Relaxed structures: P63/mmc BaNiO3(11-20) on Fm-3m CsF(100)

2 cells of BaNiO3(11-20) on 5 of CsF(100), with [1-100] along [01-3]; the film is strained by −1.2% and −3.3% in the plane and +1.7% along its normal. The learned potential PET-MAD placed the film on the substrate, for up to three pairs of terminations. DFT then relaxed up to 6 Å on each side of the interface, with the rest of the substrate held and the rest of the film rigid, and the same atoms of each slab alone.

The interface (32 Ba, 35 Cs, 35 F, 32 Ni and 96 O atoms), relaxed in r2SCAN+rVV10:
230
Lattice="4.2077 8.4155 0 -8.4155 4.2077 0 0 0 56" pbc="T T F"
Cs -0.002 0.002 6.596
Cs -4.21 4.209 6.596
Cs -0.002 4.209 6.596
Cs -4.21 8.417 6.596
Cs -0.002 8.417 6.596
F -2.109 2.104 6.707
F -6.317 6.312 6.707
F -2.109 6.312 6.707
F 2.099 6.312 6.707
F -2.109 10.52 6.707
F -0.001 0.008 9.54
F -4.209 4.216 9.54
F -0.001 4.216 9.54
F -4.209 8.424 9.54
F -0.001 8.424 9.54
Cs -2.097 2.112 9.61
Cs -6.305 6.32 9.61
Cs -2.097 6.32 9.61
Cs 2.111 6.32 9.61
Cs -2.097 10.527 9.61
Cs 0 0 12.599
F -2.104 2.104 12.599
Cs -4.208 4.208 12.599
Cs 0 4.208 12.599
F -6.312 6.312 12.599
F -2.104 6.312 12.599
F 2.104 6.312 12.599
Cs -4.208 8.415 12.599
Cs 0 8.415 12.599
F -2.104 10.519 12.599
F 0 0 15.574
Cs -2.104 2.104 15.574
F -4.208 4.208 15.574
F 0 4.208 15.574
Cs -6.312 6.312 15.574
Cs -2.104 6.312 15.574
Cs 2.104 6.312 15.574
F -4.208 8.415 15.574
F 0 8.415 15.574
Cs -2.104 10.519 15.574
Cs 0 0 18.549
F -2.104 2.104 18.549
Cs -4.208 4.208 18.549
Cs 0 4.208 18.549
F -6.312 6.312 18.549
F -2.104 6.312 18.549
F 2.104 6.312 18.549
Cs -4.208 8.415 18.549
Cs 0 8.415 18.549
F -2.104 10.519 18.549
Cs 2.197 6.278 21.448
Cs -2.2 10.534 21.446
F -0.027 0.129 21.501
F -4.182 8.267 21.51
F -0.003 8.409 21.475
Cs -2.14 2.079 21.584
Cs -6.314 6.303 21.561
Cs -2.065 6.319 21.592
F -0.039 4.147 21.741
F -4.171 4.249 21.738
F 2.044 6.307 24.125
F -2.103 10.552 24.131
Cs -0.002 8.445 24.552
Cs -4.326 3.955 24.779
Cs 0.089 4.477 24.799
Cs 3.933 8.175 25.107
Cs -3.946 8.618 25.097
F -1.861 2.547 25.593
F -2.384 5.863 25.571
F -6.307 6.272 26.535
O 2.843 6.128 27.025
O -1.39 8.32 26.998
O 1.376 8.441 26.999
O -2.858 10.632 27.027
Ba -1.837 2.126 28.18
Ba -2.387 6.221 28.173
O 0.372 6.539 28.215
Ni 2.082 7.292 28.213
O 3.776 8.091 28.239
Ni -0.008 8.38 28.193
O -3.791 8.667 28.238
Ni -2.098 9.467 28.214
O -0.389 10.22 28.218
Ni -4.216 10.483 28.24
Ba 1.848 4.026 28.32
Ba -6.062 4.311 28.32
O 2.818 6.139 29.516
O -1.377 8.271 29.472
O 1.361 8.487 29.473
O -2.835 10.618 29.517
O -3.478 4.08 29.731
O -0.728 4.256 29.732
O 0.74 1.938 29.775
O -4.947 6.397 29.774
O -1.703 2.356 31.012
Ni -0.007 3.105 31.017
O 1.686 3.868 31.042
Ni -2.103 4.168 30.994
O -5.893 4.468 31.042
Ni -4.199 5.231 31.016
O -2.505 5.981 31.01
Ni -6.311 6.272 31.043
Ba 0.348 6.472 31.033
Ba -0.356 10.283 31.035
Ba 3.81 8.176 31.05
Ba -3.818 8.578 31.051
O 0.728 1.957 32.284
O -3.462 4.067 32.253
O -0.746 4.269 32.253
O -4.934 6.378 32.283
O 2.835 6.16 32.65
O -1.372 8.264 32.65
O 1.367 8.49 32.649
O -2.841 10.594 32.649
Ba -1.752 2.248 33.906
Ba 1.746 3.987 33.906
Ba -5.96 4.352 33.906
Ba -2.461 6.091 33.906
O 0.408 6.561 33.907
Ni 2.1 7.326 33.906
O 3.794 8.088 33.905
Ni -0.003 8.378 33.906
O -3.8 8.665 33.907
Ni -2.107 9.429 33.906
O -0.414 10.192 33.905
Ni -4.211 10.482 33.906
O 2.835 6.163 35.163
O -1.372 8.267 35.163
O 1.366 8.49 35.162
O -2.842 10.594 35.162
O 0.732 1.953 35.505
O -3.476 4.057 35.505
O -0.737 4.282 35.504
O -4.944 6.386 35.504
O -1.696 2.354 36.762
Ni -0.003 3.118 36.761
O 1.69 3.881 36.76
Ni -2.107 4.17 36.761
O -5.904 4.458 36.762
Ni -4.211 5.222 36.761
O -2.518 5.984 36.76
Ni -6.315 6.274 36.761
Ba 0.352 6.456 36.761
Ba 3.85 8.195 36.761
Ba -3.856 8.56 36.761
Ba -0.357 10.299 36.761
O 0.732 1.955 38.018
O -3.476 4.059 38.018
O -0.738 4.282 38.017
O -4.946 6.386 38.017
O 2.835 6.16 38.36
O -1.372 8.264 38.36
O 1.367 8.49 38.359
O -2.841 10.594 38.359
Ba -1.752 2.248 39.616
Ba 1.746 3.987 39.615
Ba -5.96 4.352 39.616
Ba -2.461 6.091 39.615
O 0.408 6.561 39.617
Ni 2.1 7.326 39.616
O 3.794 8.088 39.615
Ni -0.003 8.378 39.616
O -3.8 8.665 39.617
Ni -2.107 9.429 39.616
O -0.414 10.192 39.615
Ni -4.211 10.482 39.616
O 2.835 6.163 40.873
O -1.372 8.267 40.873
O 1.366 8.49 40.872
O -2.842 10.594 40.872
O 0.732 1.953 41.215
O -3.476 4.057 41.215
O -0.737 4.282 41.214
O -4.944 6.386 41.214
O -1.696 2.354 42.472
Ni -0.003 3.118 42.471
O 1.69 3.881 42.47
Ni -2.107 4.17 42.47
O -5.904 4.458 42.472
Ni -4.211 5.222 42.471
O -2.518 5.984 42.47
Ni -6.315 6.274 42.47
Ba 0.352 6.456 42.471
Ba 3.85 8.195 42.47
Ba -3.856 8.56 42.471
Ba -0.357 10.299 42.47
O 0.732 1.955 43.728
O -3.476 4.059 43.728
O -0.738 4.282 43.727
O -4.946 6.386 43.727
O 2.84 6.173 44.162
O -1.368 8.277 44.162
O 1.363 8.476 44.162
O -2.845 10.58 44.162
Ba -1.734 2.274 45.311
Ba 1.729 3.96 45.31
Ba -5.942 4.378 45.311
Ba -2.479 6.064 45.31
O 0.403 6.561 45.411
Ni 2.1 7.326 45.42
O 3.797 8.09 45.407
Ni -0.004 8.378 45.42
O -3.804 8.665 45.411
Ni -2.108 9.43 45.42
O -0.41 10.194 45.407
Ni -4.212 10.482 45.42
O 2.834 6.165 46.7
O -1.373 8.269 46.7
O 1.366 8.488 46.698
O -2.842 10.592 46.698
O 0.716 1.935 46.866
O -3.492 4.039 46.866
O -0.731 4.303 46.867
O -4.939 6.407 46.867
O -1.716 2.334 48.134
O 1.7 3.905 48.133
O -5.924 4.438 48.134
O -2.508 6.009 48.133
Ba 0.253 6.272 48.082
Ba -3.954 8.376 48.082
Ba 3.948 8.382 48.083
Ba -0.26 10.485 48.083
Ni -0.01 3.121 48.176
Ni -2.114 4.173 48.176
Ni -4.218 5.225 48.176
Ni -6.322 6.277 48.176
O 0.724 1.962 49.361
O -3.483 4.066 49.361
O -0.745 4.281 49.362
O -4.953 6.385 49.362

The strained slab of P63/mmc BaNiO3(11-20) alone (32 Ba, 32 Ni and 96 O atoms), relaxed in r2SCAN+rVV10:
160
Lattice="4.2077 8.4155 0 -8.4155 4.2077 0 0 0 35.84" pbc="T T F"
O 2.828 6.181 6.767
O -1.38 8.285 6.767
O 1.349 8.482 6.767
O -2.859 10.586 6.767
Ni 2.088 7.332 7.949
Ni -0.015 8.384 7.949
Ni -2.119 9.435 7.949
Ni -4.223 10.488 7.949
Ba -1.85 2.065 8.026
Ba -6.058 4.169 8.026
Ba 1.834 4.176 8.026
Ba -2.374 6.28 8.026
O 0.383 6.551 7.984
O 3.794 8.113 7.984
O -3.825 8.655 7.984
O -0.414 10.216 7.984
O 2.809 6.144 9.259
O -1.398 8.248 9.259
O 1.368 8.52 9.259
O -2.84 10.624 9.259
O 0.737 1.961 9.457
O -3.471 4.065 9.457
O -0.737 4.272 9.457
O -4.945 6.376 9.457
O -1.693 2.36 10.737
Ni 0 3.117 10.727
O 1.693 3.874 10.737
Ni -2.104 4.169 10.727
O -5.901 4.463 10.737
Ni -4.208 5.221 10.727
O -2.514 5.978 10.737
Ni -6.312 6.272 10.727
Ba 0.367 6.492 10.77
Ba 3.831 8.162 10.77
Ba -3.841 8.596 10.77
Ba -0.377 10.265 10.77
O 0.738 1.964 11.981
O -3.469 4.068 11.981
O -0.739 4.269 11.98
O -4.946 6.373 11.98
O 2.839 6.159 12.382
O -1.369 8.263 12.382
O 1.371 8.489 12.381
O -2.837 10.592 12.381
Ba -1.748 2.247 13.638
Ba 1.75 3.986 13.638
Ba -5.956 4.351 13.638
Ba -2.457 6.09 13.638
O 0.411 6.56 13.639
Ni 2.104 7.324 13.638
O 3.798 8.087 13.637
Ni 0.001 8.377 13.638
O -3.796 8.664 13.639
Ni -2.104 9.428 13.638
O -0.41 10.191 13.637
Ni -4.207 10.481 13.638
O 2.839 6.162 14.895
O -1.369 8.265 14.895
O 1.369 8.489 14.894
O -2.838 10.592 14.894
O 0.735 1.951 15.237
O -3.472 4.055 15.237
O -0.733 4.281 15.236
O -4.941 6.385 15.236
O -1.692 2.352 16.494
Ni 0 3.116 16.493
O 1.694 3.879 16.492
Ni -2.103 4.169 16.493
O -5.9 4.456 16.494
Ni -4.207 5.22 16.493
O -2.514 5.983 16.492
Ni -6.311 6.273 16.493
Ba 0.355 6.454 16.493
Ba 3.854 8.194 16.492
Ba -3.852 8.558 16.493
Ba -0.354 10.298 16.492
O -0.734 4.281 17.749
O -4.942 6.385 17.749
O 0.735 1.954 17.75
O -3.472 4.058 17.75
O 2.839 6.159 18.092
O -1.369 8.263 18.092
O 1.371 8.489 18.091
O -2.837 10.592 18.091
Ba -1.748 2.247 19.348
Ba 1.75 3.986 19.347
Ba -5.956 4.351 19.348
Ba -2.457 6.09 19.347
O 0.411 6.56 19.349
Ni 2.104 7.324 19.348
O 3.798 8.087 19.347
Ni 0.001 8.377 19.348
O -3.796 8.664 19.349
Ni -2.104 9.428 19.348
O -0.41 10.191 19.347
Ni -4.207 10.481 19.348
O 2.839 6.162 20.605
O -1.369 8.265 20.605
O 1.369 8.489 20.604
O -2.838 10.592 20.604
O 0.735 1.951 20.946
O -3.472 4.055 20.946
O -0.733 4.281 20.946
O -4.941 6.385 20.946
O -1.692 2.352 22.204
Ni 0 3.116 22.203
O 1.694 3.879 22.202
Ni -2.103 4.169 22.202
O -5.9 4.456 22.204
Ni -4.207 5.22 22.203
O -2.514 5.983 22.202
Ni -6.311 6.273 22.202
Ba 0.355 6.454 22.202
Ba 3.854 8.194 22.202
Ba -3.852 8.558 22.202
Ba -0.354 10.298 22.202
O 0.735 1.954 23.46
O -3.472 4.058 23.46
O -0.734 4.281 23.459
O -4.942 6.385 23.459
O 2.844 6.172 23.894
O -1.364 8.276 23.894
O 1.366 8.475 23.894
O -2.841 10.579 23.894
Ba -1.73 2.272 25.043
Ba 1.732 3.958 25.042
Ba -5.938 4.376 25.043
Ba -2.475 6.062 25.042
O 0.407 6.56 25.143
O 3.801 8.089 25.139
O -3.801 8.664 25.143
O -0.406 10.193 25.139
Ni 2.104 7.325 25.152
Ni 0 8.377 25.152
Ni -2.104 9.428 25.152
Ni -4.208 10.481 25.152
O 2.838 6.164 26.432
O -1.369 8.268 26.432
O 1.37 8.487 26.43
O -2.838 10.591 26.43
O 0.719 1.934 26.598
O -3.488 4.038 26.598
O -0.727 4.301 26.599
O -4.935 6.405 26.599
Ba 0.257 6.271 27.814
Ba -3.951 8.375 27.814
Ba 3.952 8.38 27.814
Ba -0.256 10.484 27.814
O -1.712 2.333 27.866
Ni -0.006 3.12 27.908
O 1.703 3.904 27.865
Ni -2.11 4.172 27.908
O -5.92 4.436 27.866
Ni -4.214 5.224 27.908
O -2.504 6.008 27.865
Ni -6.318 6.276 27.908
O 0.728 1.961 29.093
O -3.48 4.065 29.093
O -0.742 4.279 29.094
O -4.949 6.383 29.094
